Relaxed structures from a DFT study of these cases:
- bis(cyclopentadienyl)ruthenium adsorbed on a full inhibitor layer of trimethoxy(propyl)silane (bound by Si(nPr)(OMe)3 → SiC6H15O3* + ½ H2; 1.9 per nm²) on bare Ru(0001)
- the reaction RuCp2 → C10H9Ru* + H* (by C-H scission; RuCp2 = bis(cyclopentadienyl)ruthenium) at a full inhibitor layer of trimethoxy(propyl)silane (bound by Si(nPr)(OMe)3 → SiC6H15O3* + ½ H2; 1.9 per nm²) on bare Ru(0001)
- the reaction [C6H15O3Si]* + RuCp2 → C5H5* + [C6H15O3Si]Ru(C5H5)* (RuCp2 = bis(cyclopentadienyl)ruthenium) at a full inhibitor layer of trimethoxy(propyl)silane (bound by Si(nPr)(OMe)3 → SiC6H15O3* + ½ H2; 1.9 per nm²) on bare Ru(0001)
- bis(cyclopentadienyl)ruthenium adsorbed on a full inhibitor layer of trimethoxy(propyl)silane (bound by Si(nPr)(OMe)3 → SiC6H15O3* + ½ H2; 1.9 per nm²), less one molecule per cell, on bare Ru(0001)
- the reaction RuCp2 → C10H9Ru* + H* (by C-H scission; RuCp2 = bis(cyclopentadienyl)ruthenium) at a full inhibitor layer of trimethoxy(propyl)silane (bound by Si(nPr)(OMe)3 → SiC6H15O3* + ½ H2; 1.9 per nm²), less one molecule per cell, on bare Ru(0001)

They can include metastable forms and reference structures, such as a clean host or a free molecule. Learned potentials proposed many of the starting structures, and made any amorphous part.

A slab (C28H55O9Ru101Si3), relaxed in r2SCAN+rVV10 with the first 50 atoms held:
196
Lattice="13.485 0 0 -6.7425 11.6784 0 0 0 30" pbc="T T F"
Ru 0 1.557 6
Ru 2.697 1.557 6
Ru 5.394 1.557 6
Ru 8.091 1.557 6
Ru 10.788 1.557 6
Ru -1.349 3.893 6
Ru 1.348 3.893 6
Ru 4.045 3.893 6
Ru 6.742 3.893 6
Ru 9.439 3.893 6
Ru -2.697 6.229 6
Ru 0 6.229 6
Ru 2.697 6.229 6
Ru 5.394 6.229 6
Ru 8.091 6.229 6
Ru -4.046 8.564 6
Ru -1.349 8.564 6
Ru 1.348 8.564 6
Ru 4.045 8.564 6
Ru 6.742 8.564 6
Ru -5.394 10.9 6
Ru -2.697 10.9 6
Ru 0 10.9 6
Ru 2.697 10.9 6
Ru 5.394 10.9 6
Ru 1.348 0.779 8.126
Ru 4.045 0.779 8.126
Ru 6.742 0.779 8.126
Ru 9.439 0.779 8.126
Ru 12.136 0.779 8.126
Ru 0 3.114 8.126
Ru 2.697 3.114 8.126
Ru 5.394 3.114 8.126
Ru 8.091 3.114 8.126
Ru 10.788 3.114 8.126
Ru -1.349 5.45 8.126
Ru 1.348 5.45 8.126
Ru 4.045 5.45 8.126
Ru 6.742 5.45 8.126
Ru 9.439 5.45 8.126
Ru -2.697 7.786 8.126
Ru 0 7.786 8.126
Ru 2.697 7.786 8.126
Ru 5.394 7.786 8.126
Ru 8.091 7.786 8.126
Ru -4.046 10.121 8.126
Ru -1.349 10.121 8.126
Ru 1.348 10.121 8.126
Ru 4.045 10.121 8.126
Ru 6.742 10.121 8.126
Ru -0.001 1.552 10.249
Ru 2.691 1.558 10.246
Ru 5.401 1.555 10.25
Ru -1.347 3.893 10.249
Ru 4.044 3.893 10.248
Ru -2.696 6.225 10.242
Ru 5.391 6.228 10.244
Ru -1.348 8.571 10.246
Ru 4.043 8.564 10.249
Ru -2.694 10.9 10.25
Ru 8.089 1.555 10.256
Ru 10.789 1.558 10.253
Ru 1.346 3.897 10.261
Ru 6.74 3.892 10.259
Ru 9.44 3.897 10.253
Ru -0.003 6.225 10.252
Ru 2.696 6.228 10.256
Ru 8.089 6.241 10.258
Ru -4.056 8.568 10.27
Ru 1.347 8.559 10.256
Ru 6.749 8.563 10.257
Ru -5.391 10.895 10.269
Ru 0.004 10.907 10.255
Ru 2.692 10.9 10.264
Ru 5.391 10.905 10.25
Ru 1.354 0.794 12.28
Ru 4.017 0.802 12.278
Ru 9.47 0.798 12.345
Ru 12.136 0.776 12.269
Ru -0.004 3.083 12.335
Ru 2.722 3.09 12.28
Ru 5.361 3.128 12.307
Ru 8.105 3.143 12.288
Ru 10.767 3.12 12.279
Ru 6.734 5.423 12.304
Ru 9.424 5.421 12.285
Ru 1.373 5.463 12.337
Ru 4.062 5.45 12.291
Ru -2.685 7.794 12.283
Ru -0.004 7.801 12.274
Ru 2.731 7.785 12.285
Ru 5.349 7.781 12.283
Ru -4.017 10.14 12.349
Ru -1.345 10.108 12.273
Ru 1.35 10.081 12.343
Ru 4.055 10.109 12.274
Ru 6.704 10.135 12.342
Ru 6.723 0.802 12.357
Ru -1.382 5.467 12.355
Ru 8.076 7.756 12.373
H -2.432 7.626 14.428
C 6.506 0.74 14.524
C -1.533 5.644 14.525
H 6.797 5.762 14.527
O 9.459 0.744 14.615
H 5.341 2.585 14.583
O -0.096 3.132 14.616
O 1.32 5.47 14.609
H -0.691 7.64 14.641
C 8.022 7.558 14.559
O 1.365 10.106 14.61
O 6.701 10.132 14.625
H -0.989 11.625 14.639
H 5.878 7.24 14.742
O -4.098 10.101 14.652
H 3.361 0.353 14.763
H 7.794 3.22 14.837
H -2.456 5.119 14.813
H 8.949 7.041 14.849
H 4.747 10.717 14.777
H 0.413 1.164 14.862
H 2.927 8.773 14.872
H 11.353 1.389 15.044
H 3.055 4.407 15.034
H 3.212 6.169 14.964
C 6.819 6.749 15.048
C -1.6 7.103 14.963
Si 8.056 0.014 15.12
H 10.101 2.64 15.139
Si -0.084 4.732 15.107
Si 8.029 9.274 15.149
C 6.036 2.012 15.236
H 1.728 2.306 15.212
C 0.653 2.129 15.321
C 2.57 5.351 15.308
H 1.315 8.175 15.317
C 10.33 1.593 15.367
C 1.978 9.042 15.351
C 5.512 10.264 15.416
C -3.534 11.17 15.425
C 7.15 2.943 15.687
H 5.162 9.286 15.757
H -2.57 10.845 15.825
H 5.422 1.742 16.109
H 6.75 3.873 16.091
H -4.202 11.451 16.242
H 5.715 10.901 16.279
H 10.208 1.393 16.433
H 0.373 2.125 16.377
H 2.404 5.405 16.383
H 2.149 9.354 16.384
H 7.776 2.481 16.457
C 6.774 6.47 16.549
C -1.821 7.363 16.451
H -1.95 8.432 16.643
O 0.155 4.659 16.744
H 4.485 3.855 16.817
H 5.915 5.85 16.819
H -2.717 6.846 16.805
O 7.896 9.561 16.772
O 1.537 11.646 16.756
H 7.682 5.952 16.874
H -0.972 7.009 17.042
H 3.925 7.431 17.087
H 6.696 7.401 17.114
H -0.104 10.426 17.205
H -1.839 4.584 17.357
H -4.524 7.998 17.643
C 0.483 11.255 17.623
C -0.84 4.257 17.666
H 6.551 0.416 17.818
H -0.855 3.167 17.78
H 2.022 3.369 17.796
C -4.745 9.058 17.787
H -3.798 9.608 17.821
C 4.228 3.745 17.86
H 1.416 6.871 17.922
C 3.609 7.307 18.112
C 2.926 3.469 18.379
H -0.61 4.702 18.637
C 2.28 7.017 18.554
H 0.92 10.923 18.566
H -5.251 9.183 18.747
H 6.192 4.045 18.892
C 5.134 3.844 18.96
Ru 3.605 5.391 19.149
C 4.449 7.399 19.264
H 5.507 7.607 19.26
C 3.028 3.394 19.802
C 2.302 6.929 19.98
C 4.391 3.627 20.162
C 3.641 7.165 20.418
H 2.216 3.199 20.487
H 1.454 6.72 20.615
H 4.79 3.637 21.165
H 3.983 7.166 21.442

A slab (C28H55O9Ru101Si3), relaxed in r2SCAN+rVV10 with the first 50 atoms held:
196
Lattice="13.485 0 0 -6.7425 11.6784 0 0 0 30" pbc="T T F"
Ru 0 1.557 6
Ru 2.697 1.557 6
Ru 5.394 1.557 6
Ru 8.091 1.557 6
Ru 10.788 1.557 6
Ru -1.349 3.893 6
Ru 1.348 3.893 6
Ru 4.045 3.893 6
Ru 6.742 3.893 6
Ru 9.439 3.893 6
Ru -2.697 6.229 6
Ru 0 6.229 6
Ru 2.697 6.229 6
Ru 5.394 6.229 6
Ru 8.091 6.229 6
Ru -4.046 8.564 6
Ru -1.349 8.564 6
Ru 1.348 8.564 6
Ru 4.045 8.564 6
Ru 6.742 8.564 6
Ru -5.394 10.9 6
Ru -2.697 10.9 6
Ru 0 10.9 6
Ru 2.697 10.9 6
Ru 5.394 10.9 6
Ru 1.348 0.779 8.126
Ru 4.045 0.779 8.126
Ru 6.742 0.779 8.126
Ru 9.439 0.779 8.126
Ru 12.136 0.779 8.126
Ru 0 3.114 8.126
Ru 2.697 3.114 8.126
Ru 5.394 3.114 8.126
Ru 8.091 3.114 8.126
Ru 10.788 3.114 8.126
Ru -1.349 5.45 8.126
Ru 1.348 5.45 8.126
Ru 4.045 5.45 8.126
Ru 6.742 5.45 8.126
Ru 9.439 5.45 8.126
Ru -2.697 7.786 8.126
Ru 0 7.786 8.126
Ru 2.697 7.786 8.126
Ru 5.394 7.786 8.126
Ru 8.091 7.786 8.126
Ru -4.046 10.121 8.126
Ru -1.349 10.121 8.126
Ru 1.348 10.121 8.126
Ru 4.045 10.121 8.126
Ru 6.742 10.121 8.126
Ru 2.691 1.557 10.248
Ru 5.398 1.553 10.249
Ru -2.693 6.225 10.241
Ru 5.388 6.229 10.242
Ru -1.348 8.571 10.244
Ru -0.001 1.551 10.251
Ru 8.09 1.556 10.251
Ru 10.79 1.555 10.256
Ru -1.344 3.894 10.251
Ru 1.346 3.896 10.263
Ru 4.043 3.894 10.251
Ru 6.742 3.892 10.254
Ru 9.441 3.897 10.251
Ru 0 6.223 10.257
Ru 2.696 6.229 10.261
Ru 8.091 6.24 10.253
Ru -4.055 8.567 10.266
Ru 1.347 8.562 10.259
Ru 4.04 8.565 10.25
Ru 6.746 8.563 10.251
Ru -5.391 10.896 10.269
Ru -2.695 10.9 10.253
Ru 0.003 10.905 10.253
Ru 2.691 10.901 10.265
Ru 5.391 10.905 10.251
Ru 1.356 0.791 12.285
Ru 4.014 0.796 12.282
Ru 9.465 0.801 12.347
Ru 12.135 0.774 12.272
Ru -0.002 3.081 12.34
Ru 2.718 3.087 12.281
Ru 5.364 3.124 12.309
Ru 8.116 3.145 12.275
Ru 10.772 3.118 12.279
Ru 6.742 5.431 12.302
Ru 9.431 5.418 12.28
Ru 1.382 5.461 12.346
Ru 4.057 5.461 12.291
Ru -2.682 7.796 12.279
Ru -0.002 7.803 12.278
Ru 2.729 7.79 12.291
Ru 5.343 7.785 12.279
Ru -1.349 10.111 12.273
Ru 1.347 10.099 12.342
Ru 4.05 10.104 12.279
Ru 6.706 10.129 12.34
Ru 6.714 0.812 12.352
Ru -1.373 5.47 12.358
Ru 8.076 7.749 12.355
Ru -4.017 10.129 12.351
H 6.872 5.623 14.331
H 5.478 2.882 14.391
C 6.468 0.926 14.512
C -1.479 5.656 14.529
C 8.051 7.458 14.522
H -2.369 7.641 14.485
O -0.104 3.122 14.619
H -0.621 7.65 14.619
O 6.714 10.08 14.61
O 1.267 10.204 14.599
H 5.622 0.256 14.71
O 9.404 0.785 14.65
O 1.372 5.419 14.66
O -4.111 9.982 14.67
H 3.277 0.25 14.841
H -2.41 5.149 14.823
H 9.021 7.004 14.78
H 4.925 11.046 14.809
H 0.232 1.123 14.894
H 9.77 2.815 14.869
H 5.947 7.027 14.862
H 1.579 8.196 14.855
H 3.33 5.921 14.961
C 6.927 6.542 14.984
C -1.518 7.114 14.979
Si 7.951 0.104 15.136
C 6.158 2.307 15.079
H 7.061 2.93 15.142
H 3.003 4.182 15.064
Si -0.056 4.714 15.132
Si 8.001 9.163 15.134
H 1.641 2.149 15.221
H 11.121 1.729 15.263
C 10.04 1.864 15.346
C 0.557 2.068 15.338
C 2.62 5.173 15.33
C 1.714 9.119 15.425
C 5.531 10.332 15.375
H 4.959 9.409 15.503
C -3.541 11.029 15.463
H 2.773 9.228 15.667
H -2.541 10.722 15.781
H 4.499 1.702 16.329
H 1.121 9.086 16.342
H -4.164 11.236 16.337
H 9.733 1.874 16.394
H 0.286 2.109 16.395
C 5.427 2.273 16.42
H 2.485 5.256 16.41
C 7.067 5.976 16.395
H 5.805 10.741 16.35
H 8.034 5.475 16.511
C -1.652 7.358 16.482
H 6.281 5.243 16.59
H 4.268 7.101 16.724
H -1.803 8.42 16.695
O 8.017 0.072 16.779
H 5.16 3.28 16.753
O 0.138 4.619 16.774
O 7.836 9.376 16.77
H -2.503 6.803 16.888
H -0.755 7.027 17.01
H 3.29 11.217 17.015
H -1.88 4.169 17.101
H 6.042 1.795 17.188
H 6.983 6.757 17.153
H -4.436 7.813 17.43
C -0.92 4.22 17.628
C 2.364 11.337 17.59
C 4.007 7.578 17.656
C -4.797 8.797 17.742
H -3.932 9.44 17.931
H 5.759 8.921 18.022
H -0.708 3.236 18.057
H 2 6.696 18.145
H 2.137 10.384 18.069
C 4.802 8.543 18.349
H 9.276 0.41 18.366
H -1.019 4.941 18.443
C 2.809 7.364 18.408
H 5.778 4.326 18.633
H 8.125 8.682 18.671
C 5.569 4.876 19.536
C 4.096 8.924 19.533
Ru 4.528 6.795 19.623
C 2.866 8.195 19.57
H 7.384 6.162 19.77
C 6.421 5.847 20.143
H 3.575 4.078 20.159
C 4.403 4.742 20.348
H 2.111 8.267 20.337
H 4.43 9.641 20.268
C 5.783 6.314 21.333
C 4.534 5.63 21.46
H 6.176 7.047 22.019
H 3.82 5.759 22.258

A slab (C28H55O9Ru101Si3), relaxed in r2SCAN+rVV10 with the first 50 atoms held:
196
Lattice="13.485 0 0 -6.7425 11.6784 0 0 0 30" pbc="T T F"
Ru 0 1.557 6
Ru 2.697 1.557 6
Ru 5.394 1.557 6
Ru 8.091 1.557 6
Ru 10.788 1.557 6
Ru -1.349 3.893 6
Ru 1.348 3.893 6
Ru 4.045 3.893 6
Ru 6.742 3.893 6
Ru 9.439 3.893 6
Ru -2.697 6.229 6
Ru 0 6.229 6
Ru 2.697 6.229 6
Ru 5.394 6.229 6
Ru 8.091 6.229 6
Ru -4.046 8.564 6
Ru -1.349 8.564 6
Ru 1.348 8.564 6
Ru 4.045 8.564 6
Ru 6.742 8.564 6
Ru -5.394 10.9 6
Ru -2.697 10.9 6
Ru 0 10.9 6
Ru 2.697 10.9 6
Ru 5.394 10.9 6
Ru 1.348 0.779 8.126
Ru 4.045 0.779 8.126
Ru 6.742 0.779 8.126
Ru 9.439 0.779 8.126
Ru 12.136 0.779 8.126
Ru 0 3.114 8.126
Ru 2.697 3.114 8.126
Ru 5.394 3.114 8.126
Ru 8.091 3.114 8.126
Ru 10.788 3.114 8.126
Ru -1.349 5.45 8.126
Ru 1.348 5.45 8.126
Ru 4.045 5.45 8.126
Ru 6.742 5.45 8.126
Ru 9.439 5.45 8.126
Ru -2.697 7.786 8.126
Ru 0 7.786 8.126
Ru 2.697 7.786 8.126
Ru 5.394 7.786 8.126
Ru 8.091 7.786 8.126
Ru -4.046 10.121 8.126
Ru -1.349 10.121 8.126
Ru 1.348 10.121 8.126
Ru 4.045 10.121 8.126
Ru 6.742 10.121 8.126
Ru 8.105 1.545 10.247
Ru 10.785 1.543 10.242
Ru 2.688 1.563 10.247
Ru 4.037 3.892 10.24
Ru 9.441 3.888 10.246
Ru -2.691 6.226 10.239
Ru 5.388 6.229 10.237
Ru -1.343 8.568 10.243
Ru 4.044 8.565 10.245
Ru 6.748 8.562 10.246
Ru 0.008 1.557 10.253
Ru 5.398 1.559 10.255
Ru -1.345 3.898 10.263
Ru 1.333 3.902 10.256
Ru 6.75 3.889 10.262
Ru -0.002 6.229 10.257
Ru 2.69 6.218 10.265
Ru 8.091 6.239 10.256
Ru -4.053 8.569 10.266
Ru 1.344 8.565 10.251
Ru -5.383 10.901 10.262
Ru -2.689 10.898 10.262
Ru 0.004 10.899 10.26
Ru 2.699 10.899 10.255
Ru 5.389 10.9 10.254
Ru 1.31 0.776 12.284
Ru 4.066 0.774 12.307
Ru 6.747 0.768 12.282
Ru 12.144 0.76 12.264
Ru 5.408 3.141 12.311
Ru 8.1 3.123 12.278
Ru 10.776 3.091 12.281
Ru 6.759 5.437 12.288
Ru 9.423 5.424 12.272
Ru 4.041 5.5 12.278
Ru -2.676 7.786 12.278
Ru -0.008 7.803 12.282
Ru 2.728 7.777 12.278
Ru 5.345 7.787 12.276
Ru -4.006 10.108 12.336
Ru -1.329 10.108 12.285
Ru 1.349 10.108 12.35
Ru 4.053 10.109 12.283
Ru 6.735 10.128 12.327
Ru 9.446 0.774 12.4
Ru -0.053 3.069 12.357
Ru 2.784 3.077 12.395
Ru -1.401 5.476 12.361
Ru 1.339 5.534 12.37
Ru 8.069 7.746 12.352
H 1.47 3.845 13.177
C 3.864 2.644 14.119
H 10.661 2.694 14.4
H 6.765 5.674 14.395
C 9.133 1.126 14.549
H 8.155 1.636 14.5
C -1.755 5.47 14.511
H -2.735 7.406 14.536
C 7.99 7.443 14.517
O 6.879 10.128 14.55
H 3.284 0.528 14.622
C 5.026 3.386 14.641
H 5.124 4.462 14.641
O -4.024 9.985 14.621
H 0.466 1.167 14.739
C 4.046 1.298 14.666
O -0.213 3.094 14.675
H -2.619 4.812 14.664
O 1.051 5.593 14.745
H 0.912 8.091 14.662
O 1.556 10.032 14.677
H -1.996 10.217 14.746
H 8.904 6.9 14.779
H 5.85 7.132 14.796
H 2.774 6.646 15.049
C 6.804 6.62 14.998
H 4.907 9.679 14.983
H 5.335 11.399 14.968
Si 8.101 9.146 15.107
C 10.127 2.107 15.183
Si -0.271 4.685 15.181
C -2.04 6.816 15.172
H -1.132 7.421 15.206
C 5.315 1.197 15.339
C 5.909 2.488 15.342
C 0.874 8.955 15.332
C 5.675 10.407 15.266
C 0.53 2.073 15.354
C -2.835 10.028 15.424
H 1.578 2.358 15.466
H 8.768 3.736 15.526
H 2.867 4.927 15.504
C 2.236 5.818 15.518
H -0.162 9.234 15.52
Si 2.056 11.336 15.581
H 10.937 1.573 15.693
H 5.762 0.314 15.76
H 6.862 2.755 15.771
H -2.675 9.086 15.937
C 9.451 3.108 16.11
H -2.91 10.836 16.153
H 0.083 1.874 16.332
H 1.36 8.702 16.277
H 5.859 10.371 16.339
Ru 4.115 2.555 16.491
H 1.964 6.07 16.545
C 6.859 6.174 16.46
O 3.376 10.983 16.499
H 10.164 3.769 16.602
H 10.051 5.934 16.581
C -2.634 6.676 16.578
H 6.024 5.507 16.694
H 7.786 5.632 16.661
H -5.235 11.351 16.732
O 0.821 11.387 16.686
O -0.094 4.633 16.826
O 8.079 9.266 16.753
H 8.872 2.603 16.888
H -3.067 7.6 16.967
H 3.661 8.982 16.964
H 6.827 7.035 17.131
H -1.415 3.063 17.234
H -1.864 6.351 17.277
C -5.28 10.506 17.429
H 1.726 3.956 17.519
C 3.436 9.938 17.45
C -0.863 3.864 17.732
H 7.052 1.367 17.804
C 2.617 3.448 17.846
C 7.587 0.418 17.906
H 4.124 5.102 17.938
H 2.498 9.837 18.005
H -4.366 10.507 18.03
H 1.949 1.329 18.079
C 2.743 2.058 18.131
C 3.891 4.055 18.059
H -6.134 10.648 18.099
H 8.609 0.62 18.244
H 4.237 10.16 18.16
H -1.581 4.501 18.256
C 4.091 1.8 18.523
C 4.801 3.042 18.483
H -0.191 3.418 18.471
H 5.843 3.19 18.724
H 0.339 11.498 18.67
H 4.502 0.842 18.803

A slab (C28H55O9Ru101Si3), relaxed in r2SCAN+rVV10 with the first 50 atoms held:
196
Lattice="13.485 0 0 -6.7425 11.6784 0 0 0 30" pbc="T T F"
Ru 0 1.557 6
Ru 2.697 1.557 6
Ru 5.394 1.557 6
Ru 8.091 1.557 6
Ru 10.788 1.557 6
Ru -1.349 3.893 6
Ru 1.348 3.893 6
Ru 4.045 3.893 6
Ru 6.742 3.893 6
Ru 9.439 3.893 6
Ru -2.697 6.229 6
Ru 0 6.229 6
Ru 2.697 6.229 6
Ru 5.394 6.229 6
Ru 8.091 6.229 6
Ru -4.046 8.564 6
Ru -1.349 8.564 6
Ru 1.348 8.564 6
Ru 4.045 8.564 6
Ru 6.742 8.564 6
Ru -5.394 10.9 6
Ru -2.697 10.9 6
Ru 0 10.9 6
Ru 2.697 10.9 6
Ru 5.394 10.9 6
Ru 1.348 0.779 8.126
Ru 4.045 0.779 8.126
Ru 6.742 0.779 8.126
Ru 9.439 0.779 8.126
Ru 12.136 0.779 8.126
Ru 0 3.114 8.126
Ru 2.697 3.114 8.126
Ru 5.394 3.114 8.126
Ru 8.091 3.114 8.126
Ru 10.788 3.114 8.126
Ru -1.349 5.45 8.126
Ru 1.348 5.45 8.126
Ru 4.045 5.45 8.126
Ru 6.742 5.45 8.126
Ru 9.439 5.45 8.126
Ru -2.697 7.786 8.126
Ru 0 7.786 8.126
Ru 2.697 7.786 8.126
Ru 5.394 7.786 8.126
Ru 8.091 7.786 8.126
Ru -4.046 10.121 8.126
Ru -1.349 10.121 8.126
Ru 1.348 10.121 8.126
Ru 4.045 10.121 8.126
Ru 6.742 10.121 8.126
Ru 8.101 1.545 10.244
Ru 10.782 1.544 10.248
Ru 2.687 1.565 10.247
Ru 9.443 3.886 10.25
Ru -2.69 6.224 10.238
Ru 5.39 6.23 10.218
Ru 8.094 6.238 10.249
Ru -1.343 8.566 10.245
Ru 4.044 8.568 10.246
Ru 6.748 8.563 10.243
Ru 0.009 1.56 10.255
Ru 5.394 1.559 10.254
Ru -1.34 3.896 10.268
Ru 1.338 3.903 10.262
Ru 4.033 3.89 10.251
Ru 6.75 3.888 10.263
Ru -0.003 6.231 10.25
Ru 2.69 6.22 10.263
Ru -4.052 8.568 10.262
Ru 1.345 8.567 10.254
Ru -5.38 10.9 10.265
Ru -2.691 10.896 10.262
Ru 0.004 10.899 10.254
Ru 2.7 10.9 10.259
Ru 5.393 10.901 10.255
Ru 1.308 0.785 12.287
Ru 4.066 0.768 12.306
Ru 6.745 0.767 12.28
Ru 12.144 0.76 12.264
Ru 0.008 3.083 12.344
Ru 5.416 3.125 12.306
Ru 8.105 3.122 12.28
Ru 10.778 3.092 12.286
Ru 6.757 5.435 12.283
Ru 9.423 5.425 12.269
Ru 4.052 5.52 12.287
Ru 8.06 7.741 12.339
Ru -2.675 7.781 12.277
Ru -0.01 7.801 12.285
Ru 2.728 7.798 12.284
Ru 5.336 7.789 12.27
Ru -4.005 10.095 12.343
Ru -1.335 10.106 12.277
Ru 1.344 10.114 12.349
Ru 4.053 10.109 12.285
Ru 6.742 10.125 12.329
Ru 9.437 0.776 12.402
Ru 2.738 3.055 12.433
Ru -1.387 5.472 12.363
Ru 1.333 5.513 12.356
H 2.754 4.638 13.254
C 3.844 2.498 14.106
H 6.688 5.627 14.336
H 10.702 2.721 14.404
C -1.71 5.402 14.511
C 7.919 7.399 14.485
H 3.279 0.377 14.633
C 4.042 1.144 14.641
C 9.282 1.105 14.576
H 8.415 1.784 14.626
O -0.014 3.137 14.628
C 5.021 3.237 14.616
H 5.112 4.314 14.627
H -2.495 4.645 14.635
H -2.752 7.311 14.586
O 6.893 10.126 14.568
H 8.823 6.84 14.737
H 5.77 7.1 14.687
H -0.039 8.619 14.667
O -4.019 9.888 14.671
O 1.287 10.174 14.663
H 5.067 10.999 14.747
H 0.235 1.117 14.819
O 1.092 5.68 14.751
C 6.714 6.585 14.929
H -1.979 9.896 14.864
H 2.99 6.41 14.97
H 11.39 1.263 15.07
C 10.488 1.879 15.103
Si 8.074 9.084 15.108
Si -0.184 4.696 15.166
C 5.326 1.043 15.287
C 5.923 2.333 15.285
C -2.161 6.655 15.258
H 1.571 8.221 15.295
C 0.792 8.983 15.283
H 5.106 9.312 15.265
C 5.656 10.255 15.278
C 0.471 2.022 15.389
H 1.553 2.098 15.517
C 2.312 5.735 15.502
H -1.307 7.277 15.546
C -2.858 9.863 15.516
H 2.777 4.748 15.566
Si 2.042 11.34 15.582
H 5.775 0.161 15.706
H 6.886 2.595 15.696
H -2.832 8.955 16.115
H 9.648 5.665 16.181
H -2.867 10.732 16.175
H 0.433 9.201 16.294
H 5.84 10.584 16.302
H -0.029 1.997 16.361
C 6.689 6.136 16.391
O 3.322 10.72 16.405
Ru 4.142 2.403 16.465
C 10.33 2.495 16.49
H 9.429 3.115 16.537
H 2.115 6.121 16.504
C -3 6.297 16.483
H 5.797 5.536 16.592
H 7.561 5.52 16.624
H 11.184 3.127 16.747
O -0.077 4.509 16.81
H 3.41 8.69 16.812
O 8.015 9.145 16.757
H -5.305 11.227 16.801
O 0.89 11.562 16.754
H -3.416 7.167 17
H 6.7 6.998 17.062
H -2.418 5.716 17.197
H 10.25 1.715 17.251
C 3.275 9.648 17.327
H -0.086 6.53 17.361
H 1.653 3.575 17.516
C -5.331 10.36 17.472
C 2.604 3.184 17.837
C 0.005 5.527 17.79
H 7.69 1.631 17.867
H 3.954 4.973 17.86
H 2.327 9.62 17.875
C 7.822 0.55 17.982
C 3.819 3.913 18.01
H 4.09 9.771 18.043
H 2.144 1.022 18.135
C 2.868 1.818 18.147
H -4.402 10.345 18.05
H 7.316 10.476 18.164
H 0.963 5.457 18.315
H 8.818 0.366 18.399
C 4.832 2.999 18.429
C 4.243 1.698 18.51
H -0.792 5.391 18.524
H 5.861 3.248 18.637
H 7.077 0.183 18.692
H 4.747 0.788 18.798
